Relaxed crystal structures

CeNi2Bi2 (C2/m), relaxed in PBE:
{"group": "C2/m", "cell": {"a": 11.49, "b": 4.637, "c": 4.472, "beta": 111.61}, "sites": [["Ce", "2a", 0, 0, 0], ["Ni", "4i", 0.2027, 0, 0.8444], ["Bi", "4i", 0.3562, 0, 0.4524]]}

LaCeBi (I4/mmm), relaxed in r2SCAN:
{"group": "I4/mmm", "cell": {"a": 4.615, "c": 18.717}, "sites": [["Ce", "4c", 0, 0.5, 0], ["La", "4e", 0, 0, 0.3191], ["Bi", "4e", 0, 0, 0.1357]]}

Ce2Sn5Bi (I4/mmm), relaxed in r2SCAN:
{"group": "I4/mmm", "cell": {"a": 6.762, "c": 9.55}, "sites": [["Ce", "4c", 0, 0.5, 0], ["Bi", "2a", 0, 0, 0], ["Sn", "2b", 0, 0, 0.5], ["Sn", "8f", 0.25, 0.25, 0.25]]}

Ce2In4SnBi (I4/mmm), relaxed in r2SCAN:
{"group": "I4/mmm", "cell": {"a": 6.619, "c": 9.869}, "sites": [["Ce", "4c", 0, 0.5, 0], ["Bi", "2a", 0, 0, 0], ["Sn", "2b", 0, 0, 0.5], ["In", "8f", 0.25, 0.25, 0.25]]}

Ce2In5Bi (I4/mmm), relaxed in r2SCAN:
{"group": "I4/mmm", "cell": {"a": 6.654, "c": 9.732}, "sites": [["Ce", "4c", 0, 0.5, 0], ["Bi", "2a", 0, 0, 0], ["In", "2b", 0, 0, 0.5], ["In", "8f", 0.25, 0.25, 0.25]]}

Ce2In4GaBi (I4/mmm), relaxed in r2SCAN:
{"group": "I4/mmm", "cell": {"a": 6.504, "c": 9.863}, "sites": [["Ce", "4c", 0, 0.5, 0], ["Bi", "2a", 0, 0, 0], ["Ga", "2b", 0, 0, 0.5], ["In", "8f", 0.25, 0.25, 0.25]]}

Ce2MgSn4Bi (I4/mmm), relaxed in r2SCAN:
{"group": "I4/mmm", "cell": {"a": 6.886, "c": 9.083}, "sites": [["Ce", "4c", 0, 0.5, 0], ["Bi", "2a", 0, 0, 0], ["Mg", "2b", 0, 0, 0.5], ["Sn", "8f", 0.25, 0.25, 0.25]]}
